Relaxed structures from a DFT study of interstitial H near the interface of SiO2 on Si0.75Ge0.25(001) strained to Si

They can include metastable forms and reference structures, such as a clean host or a free molecule. Learned potentials proposed many of the starting structures, and made any amorphous part.

A periodic cell (Ge20H7O69Si113, charge -1), relaxed in HSE06:
209
Lattice="10.8886 0 0 0 10.8886 0 0.5327 0.1803 30.2467" pbc="T T T"
O 2.823 8.188 0.174
O 8.326 2.707 0.273
Si 1.668 7.092 0.621
Si 1.292 1.272 0.728
Si 4.412 4.12 0.651
Si 3.941 9.31 0.655
Si 7.25 1.562 0.784
Si 7.467 7.377 0.784
Si 9.155 9.103 0.763
Si 9.442 3.773 0.862
Si 2.827 5.414 1.867
Si 2.824 0.026 1.991
Si 8.326 5.521 1.989
Si 0.099 8.194 1.98
Si 5.591 8.199 1.959
Si 5.68 2.765 2.066
Si 8.293 10.843 2.106
Si 0.054 2.599 2.189
Si 4.214 1.397 3.339
Si 1.509 4.064 3.33
Si 4.216 6.774 3.272
Si 6.999 4.15 3.406
Si 9.706 6.799 3.392
Si 1.468 9.542 3.356
Si 6.855 9.548 3.422
Si 9.614 1.27 3.525
Si 2.874 8.164 4.65
Si 2.876 2.751 4.723
Si 8.301 8.184 4.714
Ge 5.519 0.03 4.805
Si 8.31 2.751 4.772
Ge 0.157 5.412 4.775
Ge 5.537 5.444 4.76
Ge 0.114 10.805 4.851
Ge 1.549 6.847 6.146
Si 4.144 9.498 6.13
Ge 1.512 1.384 6.159
Ge 6.953 1.413 6.193
Si 9.665 4.043 6.167
Si 4.189 4.072 6.166
Ge 6.949 6.84 6.16
Si 9.601 9.463 6.205
Si 2.873 5.441 7.546
Si 8.304 5.394 7.512
Si 10.991 8.146 7.548
Si 5.511 8.189 7.52
Si 2.841 10.86 7.538
Si 11.005 2.717 7.564
Si 5.55 2.756 7.551
Si 8.293 10.862 7.57
Si 4.173 1.388 8.867
Si 9.636 1.36 8.929
Si 1.52 4.055 8.892
Si 6.938 4.085 8.908
Si 9.683 6.713 8.853
Si 4.209 6.816 8.92
H 9.433 9.321 8.94
Si 1.47 9.509 8.898
Si 6.837 9.564 8.868
Si 8.526 8.392 9.97
Si 8.298 2.746 10.286
Si 2.907 2.762 10.268
Ge 11.008 5.364 10.277
Ge 5.636 5.498 10.317
Si 2.851 8.197 10.269
Ge 5.484 10.915 10.275
Ge 11.021 10.882 10.319
Ge 7.124 6.973 11.589
Ge 1.56 1.395 11.679
Ge 6.888 1.408 11.695
Si 4.253 4.1 11.673
Si 9.64 4.057 11.715
Ge 1.507 6.787 11.666
Si 9.629 9.501 11.681
Si 4.156 9.555 11.694
Si 11.04 2.721 13.041
Si 10.937 8.1 13.015
Si 5.585 8.214 12.952
Si 8.221 10.819 12.993
Si 5.537 2.79 13.148
Si 2.922 5.434 13.054
Si 8.309 5.461 13.056
Si 2.86 10.905 13.135
Si 9.61 1.292 14.242
Si 4.277 6.901 14.344
Si 1.422 9.433 14.314
Si 1.556 4.062 14.389
Si 6.859 9.52 14.411
Si 4.184 1.424 14.549
Si 6.985 4.145 14.473
Si 9.633 6.79 14.481
Si 10.889 10.749 15.576
Si 8.373 2.659 15.676
Si 2.816 8.16 15.689
Ge 11.092 5.418 15.791
Ge 5.767 5.742 15.816
Si 8.255 8.213 15.782
Si 3.015 2.975 15.927
Ge 5.58 10.92 15.891
O 1.054 0.863 16.33
Si 10.073 3.626 16.95
Si 7.303 1.168 17.126
Si 4.202 4.606 17.055
Si 1.816 6.575 17.099
Si 3.962 9.613 17.087
Si 9.399 9.75 17.064
Si 0.799 2.017 17.432
O 2.306 2.626 17.425
Ge 6.93 7.176 17.488
O 3.025 5.606 17.634
O 8.366 10.908 17.63
H 3.033 10.528 17.804
O 5.021 3.986 18.323
H 9.642 4.003 18.308
O 6.808 2.023 18.43
O 1.097 7.212 18.417
O 9.984 8.961 18.384
Si 5.341 8.568 18.606
O 11.194 1.268 18.782
Si 6.316 3.414 19.084
Si 10.627 7.68 19.14
O 7.543 4.48 19.153
O 9.587 6.427 19.195
Si 8.006 6.033 19.371
O 5.934 9.857 19.461
O 4.761 7.548 19.768
Si 10.91 1.272 20.36
O 5.827 3.12 20.582
O 11.044 8.166 20.628
O 9.323 1.209 20.736
O 0.653 2.63 20.93
Si 5.635 10.422 20.947
O 4.641 0.801 21.008
O 7.749 6.328 20.967
O 0.688 10.806 20.965
O 3.246 2.98 21.244
Si 4.708 2.357 21.447
Si 4.574 7.689 21.37
Si 10.923 9.459 21.583
O 7.03 10.912 21.572
O 1.594 4.985 21.651
O 3.053 7.279 21.731
Si 8.586 0.265 21.836
Si 1.779 3.366 21.807
O 4.928 9.22 21.783
O 9.342 9.725 21.833
O 5.54 6.709 22.207
Si 7.029 6.127 22.404
Si 2.335 6.096 22.56
O 6.979 4.571 22.872
O 5.21 2.542 22.977
O 0.765 9.181 22.987
O 8.734 0.946 23.286
O 1.532 2.845 23.312
O 3.47 5.272 23.363
O 7.738 6.966 23.598
O 1.339 6.726 23.657
Si 6.198 3.508 23.819
H 1.974 3.265 24.054
Si 0.666 8.097 24.172
O 10.029 7.778 24.511
Si 8.086 1.214 24.729
O 7.202 2.565 24.656
O 5.326 4.349 24.893
Si 3.919 5.125 24.894
Si 8.593 7.237 24.942
O 7.181 10.818 25.169
O 1.383 8.67 25.48
O 2.738 4.226 25.555
O 4.062 6.575 25.572
O 9.317 1.462 25.744
O 8.744 5.841 25.761
O 7.948 8.383 25.897
O 5.437 8.835 25.97
H 2.847 10.625 26.119
Si 6.877 9.57 26.167
O 0.759 2.698 26.399
Si 4.541 7.666 26.667
Si 2.146 9.458 26.664
Si 10.153 2.247 26.874
Si 2.031 3.58 26.858
O 9.36 3.625 27.212
Si 8.977 5.205 27.232
O 3.236 8.404 27.279
O 3.123 2.64 27.577
O 5.303 4.158 27.662
O 6.914 10.198 27.664
O 1.617 4.788 27.831
O 5.392 6.838 27.776
O 1.076 9.964 27.766
O 10.186 6.037 27.943
O 5.359 1.455 27.996
O 10.34 1.189 28.089
O 7.602 5.38 28.052
Si 4.569 2.836 28.266
Si 6.024 5.454 28.343
Si 6.148 0.244 28.745
Si 0.578 5.536 28.812
Si 11.022 10.778 28.801
O 9.926 9.759 29.428
O 1.39 6.729 29.532
H 7.719 7.318 29.597
O 5.107 10.203 29.561
O 7.217 0.953 29.713
O 4.41 3.148 29.843
O 10.904 4.465 29.866
O 5.775 5.368 29.944
H 2.381 2.403 30.012
O 0.979 0.368 30.08

A periodic cell (Ge20H7O69Si113, net moment 1 μB), relaxed in HSE06:
209
Lattice="10.8886 0 0 0 10.8886 0 0.5327 0.1803 30.2467" pbc="T T T"
O 2.846 8.18 0.168
O 8.349 2.699 0.266
Si 4.429 4.114 0.637
Si 1.688 7.085 0.604
Si 3.967 9.301 0.637
Si 1.307 1.262 0.714
Si 7.273 1.552 0.764
Si 9.465 3.766 0.848
Si 7.488 7.366 0.779
Si 9.176 9.095 0.757
Si 2.844 5.408 1.856
Si 5.61 8.188 1.949
Si 2.855 0.02 1.966
Si 5.702 2.749 2.043
Si 8.349 5.509 1.98
Si 0.126 8.186 1.968
Si 8.317 10.839 2.097
Si 0.076 2.594 2.18
Si 4.234 1.392 3.322
Si 1.53 4.058 3.319
Si 4.235 6.761 3.262
Si 1.515 9.53 3.331
Si 7.027 4.117 3.384
Si 9.729 6.793 3.376
Si 6.881 9.537 3.405
Si 9.642 1.262 3.517
Si 2.9 2.748 4.711
Ge 5.558 5.407 4.72
Si 2.902 8.155 4.652
Si 8.324 8.174 4.698
Si 8.339 2.738 4.773
Ge 0.166 5.397 4.76
Ge 0.172 10.8 4.813
Ge 5.531 10.899 4.78
Ge 1.538 1.384 6.147
Ge 1.564 6.823 6.129
Ge 6.97 6.799 6.108
Si 4.176 9.493 6.134
Ge 6.948 1.401 6.169
Si 9.682 4.043 6.175
Si 4.21 4.068 6.156
Si 9.66 9.462 6.155
Si 5.572 2.755 7.546
Si 2.889 5.436 7.542
Si 8.324 5.415 7.512
Si 0.134 8.14 7.522
Si 5.549 8.129 7.47
Si 2.857 10.854 7.526
Si 8.374 10.891 7.481
Si 0.142 2.716 7.556
Si 7.161 9.305 8.662
Si 4.133 1.438 8.839
Si 9.649 1.369 8.916
Si 1.519 4.069 8.894
Si 6.962 4.085 8.894
Si 4.214 6.828 8.911
Si 9.691 6.756 8.868
Si 1.484 9.507 8.88
H 6.308 10.19 9.669
Si 8.366 8.095 10.214
Si 8.302 2.748 10.282
Si 2.865 2.758 10.276
Ge 5.578 5.435 10.287
Ge 11.018 5.387 10.269
Si 2.848 8.2 10.266
Ge 11.002 10.857 10.289
Ge 5.242 0.304 10.542
Si 9.589 9.48 11.633
Ge 1.523 1.377 11.682
Si 4.213 4.077 11.694
Si 9.644 4.069 11.702
Ge 1.508 6.8 11.674
Ge 6.97 6.841 11.688
Ge 6.905 1.502 11.78
Si 4.077 9.557 11.756
Si 11.019 2.724 13.041
Si 10.921 8.117 13.002
Si 5.548 8.248 12.991
Si 8.21 10.817 12.979
Si 2.905 5.441 13.063
Si 8.319 5.437 13.091
Si 5.517 2.832 13.205
Si 2.803 10.914 13.182
Si 9.588 1.293 14.241
Si 1.373 9.438 14.345
Si 1.541 4.063 14.392
Si 4.255 6.9 14.365
Si 6.86 9.537 14.426
Si 6.96 4.172 14.527
Si 9.627 6.813 14.484
Si 4.161 1.433 14.568
Si 10.856 10.765 15.601
Si 8.354 2.658 15.684
Si 2.791 8.168 15.696
Ge 11.075 5.422 15.79
Si 8.25 8.227 15.795
Si 3.001 2.989 15.94
Ge 5.755 5.777 15.855
Ge 5.558 10.926 15.901
O 1.037 0.892 16.314
Si 10.056 3.632 16.953
Si 7.275 1.178 17.141
Si 4.184 4.621 17.075
Si 1.794 6.583 17.106
Si 3.942 9.617 17.096
Si 9.378 9.77 17.094
Si 0.785 2.026 17.44
O 2.291 2.639 17.432
Ge 6.927 7.204 17.511
O 2.999 5.615 17.641
O 8.33 10.915 17.647
H 3.009 10.543 17.792
O 4.998 4 18.339
H 9.61 4.017 18.303
O 6.779 2.04 18.431
O 1.073 7.235 18.408
O 9.957 8.972 18.403
Si 5.328 8.587 18.623
O 11.178 1.262 18.775
Si 6.296 3.429 19.1
O 7.525 4.493 19.146
O 9.578 6.432 19.192
Si 10.612 7.69 19.155
Si 8 6.039 19.384
O 5.912 9.882 19.462
O 4.762 7.555 19.775
Si 10.906 1.274 20.361
O 5.817 3.132 20.597
O 11.038 8.171 20.636
O 9.32 1.213 20.733
O 0.654 2.638 20.91
O 4.635 0.811 21.023
O 7.746 6.331 20.973
Si 5.628 10.434 20.961
O 0.688 10.809 20.961
O 3.24 2.987 21.254
Si 4.573 7.693 21.381
Si 4.699 2.366 21.466
O 1.589 4.992 21.648
Si 10.924 9.467 21.593
O 7.031 10.916 21.571
O 3.053 7.281 21.73
Si 8.585 0.272 21.841
Si 1.768 3.373 21.806
O 4.929 9.224 21.788
O 9.344 9.734 21.841
O 5.542 6.712 22.212
Si 7.029 6.127 22.415
Si 2.335 6.098 22.561
O 6.982 4.57 22.873
O 5.208 2.547 22.991
O 0.773 9.187 22.991
O 8.736 0.962 23.283
O 1.505 2.85 23.306
O 3.472 5.27 23.358
O 7.745 6.965 23.6
O 1.346 6.729 23.661
Si 6.202 3.511 23.829
H 1.954 3.259 24.05
Si 0.674 8.101 24.176
O 10.037 7.781 24.509
Si 8.09 1.216 24.731
O 7.204 2.567 24.668
O 5.334 4.361 24.898
Si 3.92 5.126 24.891
Si 8.605 7.234 24.942
O 7.188 10.813 25.156
O 2.746 4.215 25.547
O 1.391 8.673 25.484
O 4.056 6.575 25.572
O 9.32 1.456 25.749
O 8.759 5.836 25.758
O 7.958 8.377 25.897
O 5.445 8.831 25.963
H 2.859 10.63 26.118
Si 6.887 9.565 26.153
O 0.769 2.687 26.399
Si 4.548 7.665 26.661
Si 2.161 9.461 26.663
Si 2.042 3.57 26.849
Si 10.162 2.241 26.873
O 9.373 3.621 27.217
Si 8.989 5.2 27.228
O 3.25 8.408 27.281
O 3.135 2.632 27.573
O 5.316 4.153 27.661
O 6.932 10.194 27.65
O 1.632 4.78 27.822
O 5.4 6.835 27.771
O 1.095 9.965 27.773
O 10.197 6.032 27.945
O 5.375 1.452 27.998
O 10.349 1.186 28.094
O 7.615 5.379 28.051
Si 4.581 2.832 28.259
Si 6.035 5.452 28.333
Si 6.17 0.237 28.729
Si 0.595 5.531 28.799
Si 11.031 10.773 28.797
O 9.938 9.749 29.426
O 1.409 6.724 29.522
H 7.742 7.307 29.593
O 5.136 10.191 29.55
O 7.245 0.936 29.702
O 4.418 3.143 29.84
O 10.933 4.462 29.866
O 5.788 5.367 29.939
H 2.39 2.389 29.991
O 0.976 0.356 30.093

A periodic cell (Ge20H7O69Si113, net moment 1 μB), relaxed in HSE06:
209
Lattice="10.8886 0 0 0 10.8886 0 0.5327 0.1803 30.2467" pbc="T T T"
O 2.823 8.188 0.178
O 8.326 2.708 0.274
Si 4.411 4.12 0.642
Si 1.667 7.092 0.613
Si 3.941 9.312 0.648
Si 1.288 1.268 0.718
Si 7.25 1.562 0.775
Si 7.466 7.377 0.777
Si 9.154 9.104 0.756
Si 9.444 3.773 0.856
Si 2.826 5.414 1.86
Si 2.821 0.026 1.985
Si 8.326 5.522 1.982
Si 0.099 8.194 1.974
Si 5.591 8.198 1.951
Si 5.679 2.765 2.058
Si 8.293 10.844 2.101
Si 0.054 2.596 2.184
Si 4.211 1.399 3.327
Si 1.509 4.062 3.319
Si 4.214 6.774 3.263
Si 6.999 4.149 3.397
Si 9.704 6.801 3.385
Si 1.465 9.543 3.353
Si 6.856 9.546 3.414
Si 9.615 1.268 3.522
Si 2.877 8.167 4.645
Si 2.876 2.753 4.713
Ge 5.535 5.441 4.746
Si 8.3 8.184 4.712
Si 8.314 2.755 4.766
Ge 0.151 5.404 4.76
Ge 5.509 10.912 4.789
Ge 0.115 10.805 4.853
Ge 1.551 6.833 6.121
Ge 6.945 6.837 6.145
Si 4.145 9.5 6.131
Ge 1.516 1.387 6.151
Ge 6.936 1.418 6.165
Si 9.668 4.045 6.169
Si 4.19 4.072 6.156
Si 9.599 9.462 6.21
Si 5.546 2.752 7.541
Si 2.87 5.439 7.535
Si 8.298 5.402 7.503
Si 11.007 8.127 7.529
Si 5.521 8.186 7.512
Si 2.835 10.862 7.534
Si 8.272 10.884 7.546
Si 11.008 2.712 7.56
Si 4.175 1.384 8.859
Si 9.629 1.356 8.921
Si 1.518 4.058 8.884
Si 6.949 4.071 8.89
Si 9.679 6.722 8.852
Si 4.197 6.828 8.902
Si 1.466 9.501 8.89
Si 6.851 9.562 8.867
H 9.344 9.179 9.097
Si 8.413 8.284 10.089
Si 8.3 2.743 10.287
Si 2.901 2.755 10.258
Ge 11.016 5.376 10.276
Ge 5.598 5.46 10.27
Si 2.849 8.199 10.269
Ge 5.497 10.923 10.273
Ge 11.003 10.865 10.312
Ge 1.554 1.388 11.669
Ge 6.89 1.415 11.7
Si 4.239 4.086 11.68
Si 9.656 4.053 11.703
Ge 1.513 6.792 11.67
Ge 7.013 6.864 11.666
Si 9.615 9.492 11.695
Si 4.152 9.571 11.68
Si 11.049 2.721 13.039
Si 10.947 8.103 13.023
Si 5.571 8.255 12.973
Si 8.221 10.832 13.001
Si 2.924 5.437 13.056
Si 8.349 5.445 13.077
Si 2.861 10.914 13.132
Si 5.54 2.792 13.152
Si 9.619 1.297 14.244
Si 4.285 6.893 14.348
Si 1.43 9.441 14.317
Si 1.562 4.063 14.391
Si 6.874 9.534 14.427
Si 6.98 4.149 14.482
Si 9.647 6.804 14.496
Si 4.185 1.429 14.552
Si 10.897 10.755 15.582
Si 8.38 2.665 15.676
Si 2.825 8.164 15.685
Ge 11.098 5.415 15.794
Ge 5.777 5.752 15.828
Si 8.259 8.217 15.794
Si 3.019 2.979 15.933
Ge 5.577 10.925 15.898
O 1.062 0.879 16.32
Si 10.078 3.628 16.957
Si 7.303 1.177 17.129
Si 4.207 4.609 17.062
Si 1.82 6.58 17.1
Si 3.963 9.615 17.091
Si 9.408 9.759 17.072
Si 0.804 2.018 17.441
O 2.31 2.633 17.427
Ge 6.936 7.183 17.502
O 3.03 5.612 17.629
O 8.37 10.917 17.62
H 3.022 10.532 17.788
O 5.029 3.993 18.323
H 9.638 4.013 18.309
O 6.812 2.033 18.425
O 1.098 7.226 18.405
O 9.986 8.967 18.386
Si 5.34 8.575 18.617
O 11.194 1.259 18.777
Si 6.322 3.421 19.092
O 7.55 4.486 19.147
Si 10.634 7.687 19.146
O 9.594 6.433 19.19
Si 8.017 6.034 19.383
O 5.932 9.868 19.456
O 4.763 7.551 19.769
Si 10.917 1.273 20.363
O 5.834 3.125 20.586
O 11.054 8.172 20.628
O 9.331 1.213 20.736
O 0.665 2.637 20.911
O 4.646 0.809 21.005
O 7.757 6.33 20.97
Si 5.638 10.43 20.95
O 0.698 10.808 20.965
O 3.253 2.991 21.236
Si 4.576 7.693 21.376
Si 4.71 2.364 21.451
O 1.597 4.99 21.649
Si 10.931 9.464 21.589
O 7.038 10.916 21.564
O 3.056 7.282 21.73
Si 8.592 0.268 21.838
Si 1.784 3.371 21.802
O 4.932 9.225 21.778
O 9.349 9.728 21.828
O 5.547 6.714 22.204
Si 7.034 6.13 22.412
Si 2.338 6.099 22.562
O 6.981 4.574 22.873
O 5.212 2.547 22.979
O 0.77 9.184 22.991
O 8.738 0.946 23.287
O 1.534 2.839 23.301
O 3.476 5.274 23.361
O 7.744 6.971 23.599
O 1.345 6.728 23.66
Si 6.201 3.511 23.824
H 1.971 3.256 24.048
Si 0.671 8.098 24.178
O 10.035 7.778 24.516
Si 8.087 1.214 24.73
O 7.206 2.567 24.658
O 5.33 4.354 24.897
Si 3.92 5.126 24.895
Si 8.598 7.24 24.946
O 7.18 10.819 25.167
O 1.388 8.673 25.484
O 2.74 4.221 25.551
O 4.057 6.573 25.577
O 9.315 1.458 25.749
O 8.744 5.841 25.763
O 7.951 8.385 25.899
O 5.438 8.833 25.966
H 2.849 10.633 26.125
Si 6.877 9.569 26.162
O 0.758 2.697 26.396
Si 4.541 7.668 26.666
Si 2.151 9.462 26.666
Si 10.153 2.247 26.872
Si 2.03 3.579 26.852
O 9.361 3.625 27.217
Si 8.975 5.203 27.232
O 3.241 8.409 27.284
O 3.118 2.64 27.579
O 5.298 4.161 27.664
O 6.911 10.196 27.662
O 1.615 4.788 27.826
O 5.393 6.842 27.779
O 1.081 9.963 27.773
O 5.359 1.458 27.997
O 10.181 6.036 27.951
O 10.343 1.192 28.094
O 7.602 5.377 28.057
Si 4.566 2.838 28.262
Si 6.022 5.456 28.339
Si 6.148 0.245 28.738
Si 0.578 5.535 28.806
Si 11.02 10.777 28.797
O 9.922 9.758 29.426
O 1.389 6.729 29.53
H 7.719 7.316 29.591
O 5.107 10.208 29.563
O 7.218 0.948 29.713
O 4.406 3.146 29.843
O 10.915 4.466 29.872
O 5.774 5.371 29.944
H 2.376 2.398 30.001
O 0.967 0.359 30.091
